Relaxed structures from a DFT study of C2H2 adsorbed on Si-terminated hexagonal MoSi2(10-11)

They can include metastable forms and reference structures, such as a clean host or a free molecule. Learned potentials proposed many of the starting structures, and made any amorphous part.

A slab (C2H2Mo18Si42), relaxed in rev-vdW-DF2 with the first 27 atoms held:
64
Lattice="10.3614 0 0 -1.1248 10.3002 0 0 0 22.5" pbc="T T F"
Si 4.466 0.665 6
Si 9.451 2.389 6.018
Si 7.545 4.098 6
Si 2.169 5.822 6.018
Si 0.262 7.532 6
Si 5.248 9.255 6.018
Si 1.502 1.751 6.596
Si 4.58 5.184 6.596
Si 7.659 8.617 6.596
Si 7.383 1.099 7.139
Mo 5.476 2.832 7.148
Si 0.1 4.532 7.139
Mo 8.555 6.265 7.148
Si 3.179 7.965 7.139
Mo 1.273 9.699 7.148
Mo 9.818 0.487 7.717
Mo 2.536 3.92 7.717
Mo 5.614 7.354 7.717
Si 3.408 1.566 8.296
Mo 8.417 3.292 8.287
Si 6.487 4.999 8.296
Mo 1.134 6.726 8.287
Si -0.796 8.433 8.296
Mo 4.213 10.159 8.287
Si 0.491 2.657 8.839
Si 3.57 6.09 8.839
Si 6.649 9.524 8.839
Si 1.386 0.37 9.379
Si 6.354 2.098 9.422
Si 4.469 3.799 9.374
Si 9.444 5.536 9.423
Si 7.552 7.239 9.366
Si 2.163 8.981 9.44
Si 4.578 8.331 10.032
Si 8.773 1.484 10.077
Si 1.485 4.904 10.071
Mo 2.343 2.549 10.505
Mo 5.417 5.989 10.48
Mo 8.509 9.428 10.48
Si 7.356 4.276 10.58
Si 0.068 7.704 10.586
Si 4.255 0.805 10.668
Mo 2.498 7.049 11.138
Mo 6.718 0.207 11.152
Mo 9.782 3.643 11.166
Mo 5.267 3.063 11.615
Mo 8.333 6.487 11.602
Mo 1.021 9.879 11.677
Si 0.289 1.279 11.832
Si 3.397 4.731 11.815
Si 6.464 8.149 11.83
Si 7.674 2.411 12.211
Si 0.387 5.865 12.224
Si 3.588 9.178 12.291
Si 8.777 0.026 12.83
Si 1.429 3.51 12.817
Si 6.315 5.169 12.83
Si 4.576 6.864 12.831
Si 9.312 8.576 12.834
Si 3.308 2.059 12.92
C 2.391 9.555 13.644
C 2.811 0.459 13.75
H 2.131 8.721 14.308
H 2.047 0.548 14.531

A slab (C2H2Mo18Si42), relaxed in rev-vdW-DF2 with the first 27 atoms held:
64
Lattice="10.3614 0 0 -1.1248 10.3002 0 0 0 22.5" pbc="T T F"
Si 4.466 0.665 6
Si 9.451 2.389 6.018
Si 7.545 4.098 6
Si 2.169 5.822 6.018
Si 0.262 7.532 6
Si 5.248 9.255 6.018
Si 1.502 1.751 6.596
Si 4.58 5.184 6.596
Si 7.659 8.617 6.596
Si 7.383 1.099 7.139
Mo 5.476 2.832 7.148
Si 0.1 4.532 7.139
Mo 8.555 6.265 7.148
Si 3.179 7.965 7.139
Mo 1.273 9.699 7.148
Mo 9.818 0.487 7.717
Mo 2.536 3.92 7.717
Mo 5.614 7.354 7.717
Si 3.408 1.566 8.296
Mo 8.417 3.292 8.287
Si 6.487 4.999 8.296
Mo 1.134 6.726 8.287
Si -0.796 8.433 8.296
Mo 4.213 10.159 8.287
Si 0.491 2.657 8.839
Si 3.57 6.09 8.839
Si 6.649 9.524 8.839
Si 1.389 0.364 9.353
Si 6.349 2.132 9.43
Si 4.467 3.814 9.388
Si 9.433 5.526 9.422
Si 7.558 7.233 9.364
Si 2.162 8.97 9.416
Si 8.748 1.481 10.081
Si 1.464 4.915 10.065
Si 4.55 8.354 10.144
Mo 2.352 2.557 10.473
Mo 5.434 6.004 10.483
Mo 8.464 9.417 10.518
Si 4.259 0.822 10.6
Si 7.371 4.244 10.61
Si 0.084 7.696 10.571
Mo 6.67 0.248 11.06
Mo 9.799 3.596 11.181
Mo 2.521 7.052 11.208
Mo 5.274 3.082 11.637
Mo 8.374 6.456 11.598
Mo 1.047 9.936 11.594
Si 0.34 1.277 11.768
Si 3.299 4.622 11.796
Si 6.507 8.063 11.831
Si 0.408 5.82 12.241
Si 7.689 2.312 12.3
Si 3.348 9.234 12.329
Si 3.199 1.733 12.826
Si 6.407 5.165 12.823
Si -0.89 8.597 12.782
Si 1.436 3.391 12.866
Si 4.427 6.556 12.86
Si 7.47 10.234 12.897
C 4.851 9.87 13.194
C 6.017 8.962 13.46
H 5.807 0.364 13.935
H 6.128 8.489 14.449

A slab (C2H2Mo18Si42), relaxed in rev-vdW-DF2 with the first 27 atoms held:
64
Lattice="10.3614 0 0 -1.1248 10.3002 0 0 0 22.5" pbc="T T F"
Si 4.466 0.665 6
Si 9.451 2.389 6.018
Si 7.545 4.098 6
Si 2.169 5.822 6.018
Si 0.262 7.532 6
Si 5.248 9.255 6.018
Si 1.502 1.751 6.596
Si 4.58 5.184 6.596
Si 7.659 8.617 6.596
Si 7.383 1.099 7.139
Mo 5.476 2.832 7.148
Si 0.1 4.532 7.139
Mo 8.555 6.265 7.148
Si 3.179 7.965 7.139
Mo 1.273 9.699 7.148
Mo 9.818 0.487 7.717
Mo 2.536 3.92 7.717
Mo 5.614 7.354 7.717
Si 3.408 1.566 8.296
Mo 8.417 3.292 8.287
Si 6.487 4.999 8.296
Mo 1.134 6.726 8.287
Si -0.796 8.433 8.296
Mo 4.213 10.159 8.287
Si 0.491 2.657 8.839
Si 3.57 6.09 8.839
Si 6.649 9.524 8.839
Si 1.386 0.375 9.346
Si 6.354 2.085 9.45
Si 4.473 3.804 9.372
Si 9.453 5.54 9.423
Si 7.566 7.23 9.355
Si 2.148 8.968 9.425
Si 8.756 1.486 10.093
Si 1.488 4.914 10.073
Si 4.548 8.369 10.133
Mo 2.341 2.557 10.47
Mo 5.431 6.005 10.48
Mo 8.477 9.422 10.492
Si 4.279 0.818 10.607
Si 7.347 4.263 10.578
Si 0.09 7.705 10.582
Mo 6.73 0.198 11.223
Mo 9.774 3.645 11.155
Mo 2.545 7.05 11.231
Mo 5.246 3.068 11.624
Mo 8.371 6.458 11.602
Mo 1.009 9.95 11.566
Si 6.555 8.118 11.73
Si 0.33 1.344 11.801
Si 3.346 4.662 11.821
Si 0.411 5.84 12.247
Si 7.659 2.45 12.257
Si 3.203 9.257 12.353
Si 3.177 1.743 12.817
Si 6.343 5.155 12.814
Si 4.557 6.818 12.831
Si 9.411 8.575 12.817
Si 8.95 0.107 12.862
Si 1.453 3.461 12.854
C 4.732 9.672 13.28
C 5.543 8.446 13.38
H 5.859 0.079 14.117
H 6.171 8.325 14.275

A slab (C2H2Mo18Si42), relaxed in rev-vdW-DF2 with the first 27 atoms held:
64
Lattice="10.3614 0 0 -1.1248 10.3002 0 0 0 22.5" pbc="T T F"
Si 4.466 0.665 6
Si 9.451 2.389 6.018
Si 7.545 4.098 6
Si 2.169 5.822 6.018
Si 0.262 7.532 6
Si 5.248 9.255 6.018
Si 1.502 1.751 6.596
Si 4.58 5.184 6.596
Si 7.659 8.617 6.596
Si 7.383 1.099 7.139
Mo 5.476 2.832 7.148
Si 0.1 4.532 7.139
Mo 8.555 6.265 7.148
Si 3.179 7.965 7.139
Mo 1.273 9.699 7.148
Mo 9.818 0.487 7.717
Mo 2.536 3.92 7.717
Mo 5.614 7.354 7.717
Si 3.408 1.566 8.296
Mo 8.417 3.292 8.287
Si 6.487 4.999 8.296
Mo 1.134 6.726 8.287
Si -0.796 8.433 8.296
Mo 4.213 10.159 8.287
Si 0.491 2.657 8.839
Si 3.57 6.09 8.839
Si 6.649 9.524 8.839
Si 7.547 7.244 9.346
Si 1.39 0.372 9.378
Si 6.366 2.097 9.432
Si 4.463 3.807 9.374
Si 9.435 5.521 9.409
Si 2.158 8.975 9.436
Si 8.785 1.483 10.097
Si 1.469 4.941 10.146
Si 4.552 8.353 10.076
Mo 2.331 2.559 10.484
Mo 5.391 5.995 10.489
Si 0.041 7.652 10.542
Mo 8.534 9.42 10.483
Si 4.283 0.844 10.59
Si 7.341 4.261 10.574
Mo 6.741 0.186 11.184
Mo 9.789 3.63 11.204
Mo 2.476 7.103 11.191
Mo 5.248 3.055 11.612
Mo 8.289 6.472 11.556
Mo 1.101 9.896 11.656
Si 6.425 8.113 11.829
Si 0.364 1.309 11.855
Si 3.386 4.731 11.873
Si 3.542 9.324 12.25
Si 7.654 2.445 12.252
Si 0.244 5.848 12.378
Si 8.823 0.04 12.819
Si 3.223 1.737 12.834
Si 6.292 5.176 12.825
Si 1.531 3.494 12.851
Si 4.521 6.9 12.857
Si 9.111 8.402 12.887
C 1.26 7.143 13.279
C 0.601 8.473 13.398
H 1.889 6.836 14.125
H 0.816 9.005 14.335

A slab (C2H2Mo18Si42), relaxed in rev-vdW-DF2 with the first 27 atoms held:
64
Lattice="10.3614 0 0 -1.1248 10.3002 0 0 0 22.5" pbc="T T F"
Si 4.466 0.665 6
Si 9.451 2.389 6.018
Si 7.545 4.098 6
Si 2.169 5.822 6.018
Si 0.262 7.532 6
Si 5.248 9.255 6.018
Si 1.502 1.751 6.596
Si 4.58 5.184 6.596
Si 7.659 8.617 6.596
Si 7.383 1.099 7.139
Mo 5.476 2.832 7.148
Si 0.1 4.532 7.139
Mo 8.555 6.265 7.148
Si 3.179 7.965 7.139
Mo 1.273 9.699 7.148
Mo 9.818 0.487 7.717
Mo 2.536 3.92 7.717
Mo 5.614 7.354 7.717
Si 3.408 1.566 8.296
Mo 8.417 3.292 8.287
Si 6.487 4.999 8.296
Mo 1.134 6.726 8.287
Si -0.796 8.433 8.296
Mo 4.213 10.159 8.287
Si 0.491 2.657 8.839
Si 3.57 6.09 8.839
Si 6.649 9.524 8.839
Si 1.383 0.374 9.374
Si 6.352 2.088 9.424
Si 4.466 3.809 9.381
Si 9.447 5.542 9.423
Si 7.543 7.238 9.379
Si 2.159 8.987 9.419
Si 8.765 1.477 10.087
Si 1.486 4.903 10.07
Si 4.556 8.35 10.077
Mo 2.332 2.553 10.477
Si 7.368 4.251 10.514
Mo 8.498 9.427 10.474
Si 4.275 0.829 10.594
Mo 5.411 5.975 10.602
Si 0.055 7.713 10.577
Mo 2.45 7.082 11.123
Mo 6.711 0.186 11.201
Mo 9.791 3.622 11.175
Mo 5.262 3.02 11.598
Mo 8.35 6.462 11.607
Mo 1.056 9.922 11.606
Si 0.321 1.28 11.828
Si 3.359 4.693 11.816
Si 6.49 8.141 11.807
Si 7.643 2.463 12.238
Si 0.394 5.854 12.205
Si 3.434 9.253 12.261
Si 3.219 1.725 12.824
Si 1.516 3.45 12.843
Si 6.535 4.991 12.814
Si 4.379 7.013 12.766
Si 9.393 8.587 12.825
Si 7.655 10.297 12.829
C 5.789 5.471 14.477
C 4.771 6.361 14.461
H 6.177 5.042 15.41
H 4.274 6.715 15.373
